Relaxed structures: I4/mcm CuAl2(110) on P63/mmc LaSeF(10-10)

7 cells of CuAl2(110) on 4 of LaSeF(10-10), with [1-10] along [1-210]; the film is strained by −0.7% and −2.3% in the plane and +1.2% along its normal. The learned potential PET-MAD placed the film on the substrate, for up to three pairs of terminations. DFT then relaxed up to 6 Å on each side of the interface, with the rest of the substrate held and the rest of the film rigid, and the same atoms of each slab alone.

The interface (84 Al, 42 Cu, 40 F, 40 La and 40 Se atoms), relaxed in r2SCAN+rVV10:
246
Lattice="-8.4107 0 0 -4.2054 -16.3861 0 0 0 46.08" pbc="T T F"
F -8.411 -14.339 7.035
F -4.205 -14.339 7.035
F -8.411 -6.146 7.035
F -4.205 -6.146 7.035
La -10.514 -14.338 8.246
La -6.308 -14.338 8.246
La -6.308 -6.145 8.246
La -2.103 -6.145 8.246
Se -8.41 -12.259 9.402
Se -4.205 -12.259 9.402
Se -8.41 -8.225 9.402
Se -4.205 -8.225 9.402
Se -8.41 -4.066 9.402
Se -4.205 -4.066 9.402
Se -8.41 -0.032 9.402
Se -4.205 -0.032 9.402
F -10.512 -14.34 10.605
F -6.306 -14.34 10.605
La -10.514 -10.244 10.596
La -6.309 -10.244 10.596
F -6.306 -6.147 10.605
F -2.101 -6.147 10.605
La -6.309 -2.051 10.596
La -2.103 -2.051 10.596
La -8.409 -14.338 11.813
La -4.204 -14.338 11.813
F -8.41 -10.244 11.838
F -4.204 -10.244 11.838
La -8.409 -6.144 11.813
La -4.204 -6.144 11.813
F -8.41 -2.051 11.838
F -4.204 -2.051 11.838
Se -10.517 -12.285 13.037
Se -6.311 -12.285 13.037
Se -6.312 -8.201 13.036
Se -2.106 -8.201 13.036
Se -6.311 -4.092 13.037
Se -2.106 -4.092 13.037
Se -6.312 -0.008 13.036
Se -2.106 -0.008 13.036
F -8.411 -14.338 14.251
F -4.205 -14.338 14.251
La -8.411 -10.241 14.251
La -4.205 -10.241 14.251
F -8.411 -6.145 14.251
F -4.205 -6.145 14.251
La -8.411 -2.048 14.251
La -4.205 -2.048 14.251
La -10.513 -14.338 15.465
La -6.308 -14.338 15.465
F -10.513 -10.241 15.465
F -6.308 -10.241 15.465
La -6.308 -6.145 15.465
La -2.103 -6.145 15.465
F -6.308 -2.048 15.465
F -2.103 -2.048 15.465
Se -8.411 -12.29 16.679
Se -4.205 -12.29 16.679
Se -8.411 -8.193 16.679
Se -4.205 -8.193 16.679
Se -8.411 -4.096 16.679
Se -4.205 -4.096 16.679
Se -4.205 0 16.679
Se 0 0 16.679
F -10.513 -14.338 17.893
F -6.308 -14.338 17.893
La -10.513 -10.241 17.893
La -6.308 -10.241 17.893
F -6.308 -6.145 17.893
F -2.103 -6.145 17.893
La -6.308 -2.048 17.893
La -2.103 -2.048 17.893
La -8.411 -14.338 19.107
La -4.205 -14.338 19.107
F -8.411 -10.241 19.107
F -4.205 -10.241 19.107
La -8.411 -6.145 19.107
La -4.205 -6.145 19.107
F -8.411 -2.048 19.107
F -4.205 -2.048 19.107
Se -10.519 -12.288 20.314
Se -6.3 -12.288 20.314
Se -6.3 -8.174 20.332
Se -2.109 -8.174 20.332
Se -6.315 -4.115 20.332
Se -2.094 -4.115 20.332
Se -6.313 0 20.315
Se -2.096 0 20.315
F -8.41 -14.334 21.476
F -4.204 -14.335 21.522
La -8.408 -10.246 21.52
La -4.204 -10.227 21.534
La -8.408 -2.06 21.535
La -4.204 -2.045 21.521
F -8.41 -6.204 21.567
F -4.204 -6.083 21.566
La -10.51 -14.337 22.727
La -6.308 -14.337 22.727
F -10.504 -10.223 22.726
F -6.313 -10.224 22.728
F -6.299 -2.063 22.728
F -2.107 -2.063 22.727
La -6.307 -6.142 22.785
La -2.101 -6.142 22.785
Se -8.409 -16.328 23.838
Se -8.408 -12.347 23.847
Se -4.202 -16.358 23.98
Se -4.203 -12.314 23.985
Se -4.203 -8.145 23.959
Se -8.408 -4.141 23.962
Se -8.408 -8.194 24.115
Se -4.202 -4.091 24.12
La -10.486 -10.277 25.08
La -6.325 -10.277 25.083
La -6.277 -2.007 25.085
La -2.122 -2.01 25.082
F -4.198 -10.151 26.24
F -8.405 -2.12 26.238
F -8.408 -10.768 26.29
F -4.195 -1.489 26.293
Al -8.402 -7.33 27.748
Al -4.196 -4.893 27.747
Al -4.196 -14.303 27.756
Al -8.401 -11.829 27.811
Al -4.197 -0.401 27.799
Al -4.197 -9.673 27.981
Al -8.401 -2.554 27.988
Cu -10.493 -15.491 28.383
Cu -6.313 -15.491 28.379
Cu -10.491 -13.119 28.383
Cu -6.309 -13.119 28.384
Cu -10.494 -8.464 28.447
Cu -6.311 -8.465 28.448
Cu -6.298 -6.112 28.389
Cu -2.093 -6.111 28.391
Cu -6.285 -3.759 28.452
Cu -2.106 -3.76 28.451
Cu -10.506 -10.795 28.62
Cu -6.298 -10.796 28.614
Cu -6.3 -1.427 28.613
Cu -2.092 -1.428 28.618
Al -8.401 -14.307 29.041
Al -4.197 -7.255 29.142
Al -8.4 -4.97 29.145
Al -4.195 -12.018 29.269
Al -8.401 -9.591 29.334
Al -4.197 -2.631 29.338
Al -8.403 -0.205 29.265
Al -11.249 -14.303 30.549
Al -5.554 -14.306 30.548
Al -9.745 -11.972 30.645
Al -7.055 -11.971 30.645
Al -9.755 -7.283 30.576
Al -7.046 -7.282 30.576
Al -5.55 -4.941 30.577
Al -2.842 -4.939 30.578
Al -5.542 -0.252 30.643
Al -2.851 -0.25 30.644
Al -5.541 -9.616 30.666
Al -2.853 -9.613 30.668
Al -7.056 -2.607 30.667
Al -1.333 -2.609 30.668
Al -8.4 -14.304 31.905
Al -4.195 -7.281 31.915
Al -8.4 -4.939 31.918
Al -4.196 -11.962 31.979
Al -8.4 -9.625 32.012
Al -4.196 -2.596 32.014
Al -8.4 -0.259 31.977
Cu -6.297 -6.111 32.742
Cu -2.093 -6.111 32.737
Cu -10.504 -15.468 32.754
Cu -6.297 -15.469 32.76
Cu -10.503 -13.139 32.761
Cu -6.297 -13.14 32.755
Cu -10.504 -10.795 32.803
Cu -6.296 -10.796 32.807
Cu -10.504 -8.445 32.779
Cu -6.299 -8.445 32.774
Cu -6.297 -3.777 32.775
Cu -2.091 -3.777 32.779
Cu -6.299 -1.426 32.807
Cu -2.092 -1.427 32.803
Al -4.195 -14.303 33.594
Al -8.4 -11.962 33.594
Al -4.195 -9.621 33.594
Al -8.4 -7.281 33.594
Al -4.195 -4.94 33.594
Al -8.4 -2.599 33.594
Al -4.195 -0.258 33.594
Al -9.732 -14.306 34.916
Al -7.068 -14.306 34.915
Al -11.274 -11.965 34.915
Al -5.527 -11.965 34.916
Al -9.732 -9.624 34.916
Al -7.068 -9.624 34.915
Al -5.527 -7.283 34.916
Al -2.863 -7.283 34.915
Al -7.068 -4.942 34.915
Al -1.321 -4.942 34.916
Al -5.527 -2.602 34.916
Al -2.863 -2.601 34.915
Al -7.068 -0.26 34.915
Al -1.321 -0.261 34.916
Al -4.199 -14.31 36.309
Al -8.404 -11.97 36.309
Al -4.199 -9.629 36.309
Al -8.404 -7.288 36.309
Al -4.199 -4.947 36.309
Al -8.404 -2.606 36.309
Al -4.199 -0.265 36.309
Cu -10.505 -15.477 37.029
Cu -6.303 -15.478 37.03
Cu -10.508 -13.137 37.03
Cu -6.3 -13.136 37.029
Cu -10.505 -10.795 37.029
Cu -6.303 -10.796 37.03
Cu -10.508 -8.456 37.03
Cu -6.3 -8.454 37.029
Cu -6.303 -6.115 37.03
Cu -2.094 -6.114 37.029
Cu -6.3 -3.773 37.029
Cu -2.098 -3.774 37.03
Cu -6.303 -1.433 37.03
Cu -2.094 -1.432 37.029
Al -8.403 -14.307 37.988
Al -4.198 -11.966 37.988
Al -8.403 -9.626 37.988
Al -4.198 -7.285 37.988
Al -8.403 -4.944 37.988
Al -4.198 -2.603 37.988
Al -8.403 -0.262 37.988
Al -11.243 -14.311 39.196
Al -5.566 -14.308 39.192
Al -9.772 -11.967 39.192
Al -7.037 -11.97 39.196
Al -5.566 -9.626 39.192
Al -2.832 -9.629 39.196
Al -9.772 -7.285 39.192
Al -7.038 -7.289 39.196
Al -5.566 -4.944 39.192
Al -2.832 -4.948 39.196
Al -7.038 -2.607 39.196
Al -1.361 -2.604 39.192
Al -5.566 -0.263 39.192
Al -2.832 -0.266 39.196

The strained slab of I4/mcm CuAl2(110) alone (84 Al and 42 Cu atoms), relaxed in r2SCAN+rVV10:
126
Lattice="-8.4107 0 0 -4.2054 -16.3861 0 0 0 25.6" pbc="T T F"
Al -4.189 -14.294 7.071
Al -8.395 -11.953 7.071
Al -4.189 -9.612 7.071
Al -8.395 -7.271 7.071
Al -4.189 -4.931 7.071
Al -8.395 -2.59 7.071
Al -4.189 -0.249 7.071
Cu -10.497 -15.464 7.665
Cu -6.292 -15.464 7.66
Cu -10.497 -13.124 7.66
Cu -6.292 -13.124 7.665
Cu -10.497 -10.783 7.665
Cu -6.292 -10.783 7.66
Cu -10.497 -8.442 7.66
Cu -6.292 -8.442 7.665
Cu -6.292 -6.101 7.66
Cu -2.087 -6.101 7.665
Cu -6.292 -3.76 7.665
Cu -2.087 -3.76 7.66
Cu -6.292 -1.419 7.66
Cu -2.086 -1.419 7.665
Al -8.395 -14.294 8.419
Al -4.189 -11.953 8.419
Al -8.394 -9.612 8.419
Al -4.189 -7.271 8.419
Al -8.395 -4.931 8.419
Al -4.189 -2.59 8.419
Al -8.394 -0.249 8.419
Al -11.254 -14.292 9.791
Al -5.535 -14.294 9.792
Al -9.74 -11.953 9.792
Al -7.049 -11.951 9.791
Al -5.535 -9.612 9.792
Al -2.844 -9.611 9.791
Al -9.74 -7.271 9.792
Al -7.049 -7.27 9.791
Al -5.535 -4.93 9.792
Al -2.844 -4.929 9.791
Al -7.049 -2.588 9.792
Al -1.329 -2.589 9.792
Al -5.535 -0.248 9.792
Al -2.844 -0.247 9.792
Al -8.395 -14.292 11.141
Al -4.19 -11.951 11.141
Al -8.395 -9.61 11.141
Al -4.19 -7.269 11.142
Al -8.395 -4.929 11.142
Al -4.19 -2.588 11.142
Al -8.395 -0.247 11.142
Cu -10.498 -15.463 11.94
Cu -6.292 -15.463 11.943
Cu -10.497 -13.122 11.943
Cu -6.293 -13.122 11.94
Cu -10.498 -10.781 11.94
Cu -6.292 -10.781 11.943
Cu -10.497 -8.44 11.943
Cu -6.293 -8.44 11.94
Cu -6.292 -6.099 11.944
Cu -2.087 -6.099 11.941
Cu -6.293 -3.758 11.94
Cu -2.087 -3.758 11.944
Cu -6.292 -1.417 11.944
Cu -2.087 -1.417 11.941
Al -4.19 -14.291 12.762
Al -8.395 -11.95 12.762
Al -4.19 -9.609 12.762
Al -8.395 -7.268 12.762
Al -4.19 -4.927 12.762
Al -8.395 -2.587 12.762
Al -4.19 -0.246 12.762
Al -9.727 -14.294 14.083
Al -7.063 -14.293 14.082
Al -11.268 -11.953 14.082
Al -5.521 -11.953 14.083
Al -9.727 -9.612 14.083
Al -7.063 -9.612 14.082
Al -5.521 -7.271 14.083
Al -2.857 -7.271 14.082
Al -7.063 -4.93 14.082
Al -1.316 -4.93 14.083
Al -5.521 -2.589 14.083
Al -2.858 -2.589 14.082
Al -7.063 -0.248 14.082
Al -1.316 -0.248 14.083
Al -4.194 -14.298 15.476
Al -8.399 -11.957 15.476
Al -4.194 -9.616 15.476
Al -8.399 -7.276 15.476
Al -4.194 -4.935 15.476
Al -8.399 -2.594 15.476
Al -4.194 -0.253 15.476
Cu -10.5 -15.465 16.196
Cu -6.298 -15.466 16.198
Cu -10.503 -13.125 16.198
Cu -6.294 -13.124 16.196
Cu -10.5 -10.783 16.196
Cu -6.298 -10.784 16.198
Cu -10.503 -8.443 16.198
Cu -6.294 -8.442 16.196
Cu -6.298 -6.103 16.198
Cu -2.089 -6.101 16.196
Cu -6.294 -3.761 16.196
Cu -2.092 -3.762 16.198
Cu -6.298 -1.421 16.198
Cu -2.089 -1.42 16.196
Al -8.398 -14.295 17.155
Al -4.192 -11.954 17.155
Al -8.398 -9.614 17.155
Al -4.193 -7.273 17.155
Al -8.398 -4.932 17.155
Al -4.192 -2.591 17.155
Al -8.398 -0.25 17.155
Al -11.238 -14.299 18.363
Al -5.561 -14.296 18.359
Al -9.766 -11.955 18.359
Al -7.032 -11.958 18.363
Al -5.561 -9.614 18.359
Al -2.827 -9.617 18.363
Al -9.766 -7.273 18.359
Al -7.032 -7.276 18.363
Al -5.561 -4.932 18.359
Al -2.827 -4.936 18.363
Al -7.032 -2.595 18.363
Al -1.356 -2.591 18.359
Al -5.561 -0.251 18.359
Al -2.827 -0.254 18.363

The interface (84 Al, 42 Cu, 40 F, 40 La and 40 Se atoms), relaxed in r2SCAN+rVV10:
246
Lattice="-8.4107 0 0 -4.2054 -16.3861 0 0 0 46.08" pbc="T T F"
F -8.411 -14.339 6.966
F -4.205 -14.339 6.966
F -8.411 -6.146 6.966
F -4.205 -6.146 6.966
La -10.514 -14.338 8.178
La -6.308 -14.338 8.178
La -6.308 -6.145 8.178
La -2.103 -6.145 8.178
Se -8.41 -12.259 9.333
Se -4.205 -12.259 9.333
Se -8.41 -8.225 9.334
Se -4.205 -8.225 9.334
Se -8.41 -4.066 9.333
Se -4.205 -4.066 9.333
Se -8.41 -0.032 9.334
Se -4.205 -0.032 9.334
F -10.512 -14.34 10.536
F -6.306 -14.34 10.536
La -10.514 -10.244 10.528
La -6.309 -10.244 10.528
F -6.306 -6.147 10.536
F -2.101 -6.147 10.536
La -6.309 -2.051 10.528
La -2.103 -2.051 10.528
La -8.409 -14.338 11.745
La -4.204 -14.338 11.745
La -8.409 -6.144 11.745
La -4.204 -6.144 11.745
F -8.41 -10.244 11.769
F -4.204 -10.244 11.769
F -8.41 -2.051 11.769
F -4.204 -2.051 11.769
Se -10.517 -12.285 12.968
Se -6.311 -12.285 12.968
Se -6.312 -8.201 12.967
Se -2.106 -8.201 12.967
Se -6.311 -4.092 12.968
Se -2.106 -4.092 12.968
Se -6.312 -0.008 12.967
Se -2.106 -0.008 12.967
F -8.411 -14.338 14.182
F -4.205 -14.338 14.182
La -8.411 -10.241 14.182
La -4.205 -10.241 14.182
F -8.411 -6.145 14.182
F -4.205 -6.145 14.182
La -8.411 -2.048 14.182
La -4.205 -2.048 14.182
La -10.513 -14.338 15.396
La -6.308 -14.338 15.396
F -10.513 -10.241 15.396
F -6.308 -10.241 15.396
La -6.308 -6.145 15.396
La -2.103 -6.145 15.396
F -6.308 -2.048 15.396
F -2.103 -2.048 15.396
Se -8.411 -12.29 16.61
Se -4.205 -12.29 16.61
Se -8.411 -8.193 16.61
Se -4.205 -8.193 16.61
Se -8.411 -4.096 16.61
Se -4.205 -4.096 16.61
Se -4.205 0 16.61
Se 0 0 16.61
F -10.513 -14.338 17.824
F -6.308 -14.338 17.824
La -10.513 -10.241 17.824
La -6.308 -10.241 17.824
F -6.308 -6.145 17.824
F -2.103 -6.145 17.824
La -6.308 -2.048 17.824
La -2.103 -2.048 17.824
La -8.411 -14.338 19.038
La -4.205 -14.338 19.038
F -8.411 -10.241 19.038
F -4.205 -10.241 19.038
La -8.411 -6.145 19.038
La -4.205 -6.145 19.038
F -8.411 -2.048 19.038
F -4.205 -2.048 19.038
Se -6.317 -16.369 20.25
Se -10.511 -16.378 20.258
Se -10.506 -12.303 20.256
Se -6.299 -12.3 20.258
Se -10.505 -8.182 20.258
Se -6.301 -8.179 20.256
Se -6.306 -4.104 20.258
Se -2.112 -4.113 20.25
F -4.201 -14.37 21.466
F -8.411 -14.311 21.492
La -8.382 -10.235 21.472
La -4.177 -10.247 21.473
F -4.205 -6.168 21.492
F -8.406 -6.113 21.467
La -8.4 -2.048 21.462
La -4.248 -2.047 21.46
F -2.122 -2.047 22.585
La -10.515 -14.334 22.703
La -6.301 -14.335 22.694
F -10.476 -10.252 22.669
F -6.271 -10.229 22.671
La -6.309 -6.146 22.704
La -2.095 -6.145 22.694
F -6.331 -2.048 22.712
Se -4.172 -12.332 23.847
Se -8.375 -8.149 23.849
Se -8.444 -16.368 23.908
Se -4.221 -16.38 23.924
Se -8.426 -4.103 23.923
Se -4.238 -4.111 23.913
Se -8.371 -12.274 23.976
Se -4.166 -8.206 23.974
La -2.169 -2.047 24.903
La -6.212 -10.301 25.035
La -10.414 -10.177 25.032
La -6.383 -2.046 25.102
F -4.061 -10.632 26.346
F -4.184 -2.03 26.322
F -8.273 -9.836 26.362
F -8.634 -2.054 26.374
Al -12.077 -15.926 28.043
Al -9.404 -15.939 28.032
Al -7.901 -13.737 27.963
Al -5.203 -13.735 27.976
Al -3.75 -11.464 27.982
Al -7.943 -8.983 27.984
Al -9.414 -6.723 27.975
Al -3.698 -6.729 27.964
Al -5.207 -4.516 28.029
Al -9.524 -11.601 28.128
Al -5.311 -8.869 28.128
Al -7.879 -4.542 28.05
Al -3.612 -2.037 28.069
Al -0.954 -2.036 28.083
Al -6.522 -16.048 29.047
Al -2.318 -4.411 29.044
Al -6.533 -11.396 29.107
Al -2.337 -9.06 29.11
Al -6.509 -2.037 29.16
Al -10.772 -13.769 29.29
Al -6.569 -6.694 29.286
Cu -8.626 -10.242 30.052
Cu -4.421 -10.218 30.063
Cu -8.63 -3.221 30.107
Cu -4.412 -3.213 30.094
Cu -8.618 -0.856 30.109
Cu -4.404 -0.857 30.093
Cu -8.621 -14.914 30.22
Cu -4.454 -14.894 30.218
Cu -8.648 -12.586 30.213
Cu -4.455 -12.558 30.195
Cu -8.664 -7.898 30.194
Cu -4.444 -7.877 30.214
Cu -8.663 -5.565 30.224
Cu -4.418 -5.546 30.211
Al -10.728 -16.111 30.9
Al -6.542 -13.726 30.863
Al -10.745 -11.364 30.915
Al -6.548 -9.096 30.913
Al -2.343 -6.732 30.864
Al -6.523 -4.349 30.895
Al -2.311 -2.036 30.914
Al -7.862 -16.096 32.299
Al -5.197 -16.086 32.296
Al -9.415 -13.748 32.315
Al -3.668 -13.736 32.309
Al -7.867 -11.392 32.287
Al -5.198 -11.379 32.284
Al -9.403 -9.08 32.283
Al -3.66 -9.061 32.288
Al -7.872 -6.726 32.311
Al -5.208 -6.704 32.313
Al -9.405 -4.37 32.299
Al -3.659 -4.37 32.295
Al -7.863 -2.037 32.272
Al -5.196 -2.04 32.265
Al -10.739 -16.081 33.638
Al -6.533 -13.74 33.638
Al -10.739 -11.399 33.638
Al -6.533 -9.059 33.638
Al -2.328 -6.718 33.638
Al -6.533 -4.377 33.638
Al -2.328 -2.036 33.638
Cu -8.637 -14.91 34.437
Cu -4.431 -14.909 34.436
Cu -8.637 -12.569 34.436
Cu -4.432 -12.569 34.437
Cu -8.637 -10.228 34.437
Cu -4.431 -10.228 34.436
Cu -8.637 -7.887 34.436
Cu -4.432 -7.887 34.437
Cu -8.637 -5.546 34.437
Cu -4.431 -5.546 34.436
Cu -8.637 -3.205 34.436
Cu -4.432 -3.205 34.437
Cu -4.431 -0.864 34.436
Cu -0.227 -0.865 34.437
Al -6.532 -16.08 35.215
Al -10.738 -13.739 35.215
Al -6.532 -11.398 35.215
Al -2.327 -9.057 35.215
Al -6.532 -6.716 35.215
Al -2.327 -4.375 35.215
Al -6.532 -2.035 35.215
Al -12.089 -16.085 36.553
Al -9.391 -16.085 36.551
Al -7.883 -13.744 36.553
Al -5.186 -13.744 36.551
Al -9.391 -11.403 36.551
Al -3.678 -11.403 36.553
Al -7.883 -9.062 36.553
Al -5.186 -9.062 36.551
Al -9.391 -6.721 36.551
Al -3.678 -6.721 36.553
Al -7.883 -4.38 36.553
Al -5.186 -4.38 36.551
Al -3.678 -2.039 36.553
Al -0.981 -2.039 36.551
Al -6.531 -16.087 37.923
Al -10.737 -13.747 37.923
Al -6.531 -11.406 37.923
Al -2.326 -9.065 37.923
Al -6.531 -6.724 37.923
Al -2.326 -4.383 37.923
Al -6.531 -2.042 37.923
Cu -8.634 -14.918 38.669
Cu -4.43 -14.917 38.671
Cu -8.635 -12.576 38.671
Cu -4.429 -12.577 38.669
Cu -8.634 -10.236 38.669
Cu -4.43 -10.236 38.671
Cu -8.635 -7.895 38.671
Cu -4.429 -7.895 38.669
Cu -8.634 -5.554 38.669
Cu -4.43 -5.554 38.671
Cu -8.635 -3.213 38.671
Cu -4.429 -3.213 38.669
Cu -4.43 -0.872 38.671
Cu -0.224 -0.872 38.669
Al -10.737 -16.088 39.164
Al -6.531 -13.747 39.164
Al -10.737 -11.406 39.164
Al -6.531 -9.066 39.164
Al -2.326 -6.725 39.164
Al -6.531 -4.384 39.164
Al -2.326 -2.043 39.164

The strained slab of I4/mcm CuAl2(110) alone (84 Al and 42 Cu atoms), relaxed in r2SCAN+rVV10:
126
Lattice="-8.4107 0 0 -4.2054 -16.3861 0 0 0 25.6" pbc="T T F"
Al -12.089 -16.08 7.205
Al -9.354 -16.079 7.205
Al -7.884 -13.739 7.205
Al -5.149 -13.738 7.205
Al -9.354 -11.398 7.205
Al -3.679 -11.398 7.205
Al -7.884 -9.057 7.205
Al -5.149 -9.057 7.204
Al -9.354 -6.716 7.204
Al -3.679 -6.716 7.205
Al -7.884 -4.375 7.205
Al -5.149 -4.375 7.204
Al -3.679 -2.034 7.205
Al -0.944 -2.034 7.204
Al -6.517 -16.079 8.375
Al -10.722 -13.738 8.375
Al -6.517 -11.398 8.377
Al -10.722 -9.057 8.374
Al -6.517 -6.716 8.374
Al -2.311 -4.375 8.375
Al -6.517 -2.034 8.374
Cu -8.62 -14.909 9.383
Cu -4.413 -14.909 9.384
Cu -8.619 -12.568 9.384
Cu -4.414 -12.568 9.383
Cu -8.62 -10.227 9.383
Cu -4.414 -10.227 9.384
Cu -8.619 -7.886 9.384
Cu -4.414 -7.886 9.382
Cu -8.62 -5.545 9.382
Cu -4.414 -5.545 9.384
Cu -8.619 -3.204 9.384
Cu -4.414 -3.205 9.383
Cu -8.62 -0.864 9.383
Cu -4.414 -0.864 9.384
Al -10.722 -16.079 10.08
Al -6.517 -13.739 10.08
Al -10.722 -11.398 10.08
Al -6.517 -9.056 10.08
Al -2.311 -6.716 10.08
Al -6.517 -4.375 10.08
Al -2.311 -2.034 10.08
Al -7.844 -16.077 11.507
Al -5.187 -16.08 11.507
Al -9.393 -13.739 11.507
Al -3.639 -13.736 11.507
Al -7.844 -11.395 11.507
Al -5.188 -11.398 11.507
Al -9.393 -9.057 11.507
Al -3.639 -9.054 11.507
Al -7.844 -6.713 11.507
Al -5.187 -6.716 11.507
Al -9.393 -4.375 11.507
Al -3.639 -4.372 11.507
Al -7.845 -2.031 11.507
Al -5.188 -2.035 11.507
Al -10.721 -16.078 12.838
Al -6.515 -13.737 12.838
Al -10.721 -11.396 12.838
Al -6.515 -9.055 12.838
Al -2.31 -6.715 12.838
Al -6.515 -4.374 12.838
Al -2.31 -2.033 12.838
Cu -8.619 -14.907 13.637
Cu -4.413 -14.906 13.637
Cu -8.618 -12.565 13.637
Cu -4.414 -12.566 13.637
Cu -8.619 -10.225 13.637
Cu -4.413 -10.225 13.637
Cu -8.618 -7.884 13.637
Cu -4.414 -7.884 13.637
Cu -8.619 -5.543 13.637
Cu -4.413 -5.543 13.637
Cu -8.619 -3.202 13.637
Cu -4.414 -3.202 13.637
Cu -8.619 -0.862 13.637
Cu -4.413 -0.861 13.637
Al -6.514 -16.077 14.415
Al -10.72 -13.736 14.415
Al -6.514 -11.395 14.415
Al -10.72 -9.054 14.415
Al -6.514 -6.713 14.415
Al -2.309 -4.372 14.415
Al -6.514 -2.031 14.415
Al -12.071 -16.082 15.753
Al -9.373 -16.081 15.751
Al -7.865 -13.741 15.753
Al -5.168 -13.741 15.751
Al -9.373 -11.4 15.751
Al -3.66 -11.4 15.753
Al -7.865 -9.059 15.753
Al -5.168 -9.059 15.751
Al -9.373 -6.718 15.751
Al -3.66 -6.718 15.753
Al -7.865 -4.377 15.753
Al -5.168 -4.377 15.751
Al -3.66 -2.036 15.753
Al -0.963 -2.036 15.751
Al -6.513 -16.084 17.124
Al -10.718 -13.743 17.124
Al -6.513 -11.403 17.124
Al -10.718 -9.062 17.124
Al -6.513 -6.721 17.124
Al -2.308 -4.38 17.124
Al -6.513 -2.039 17.124
Cu -8.616 -14.915 17.87
Cu -4.412 -14.914 17.871
Cu -8.617 -12.573 17.871
Cu -4.411 -12.574 17.87
Cu -8.616 -10.233 17.87
Cu -4.412 -10.232 17.871
Cu -8.617 -7.892 17.871
Cu -4.411 -7.892 17.87
Cu -8.616 -5.551 17.87
Cu -4.412 -5.551 17.871
Cu -8.617 -3.21 17.871
Cu -4.411 -3.21 17.87
Cu -8.616 -0.869 17.87
Cu -4.412 -0.869 17.871
Al -10.719 -16.085 18.364
Al -6.513 -13.744 18.364
Al -10.719 -11.403 18.364
Al -6.513 -9.063 18.364
Al -2.308 -6.722 18.364
Al -6.513 -4.381 18.364
Al -2.308 -2.04 18.364
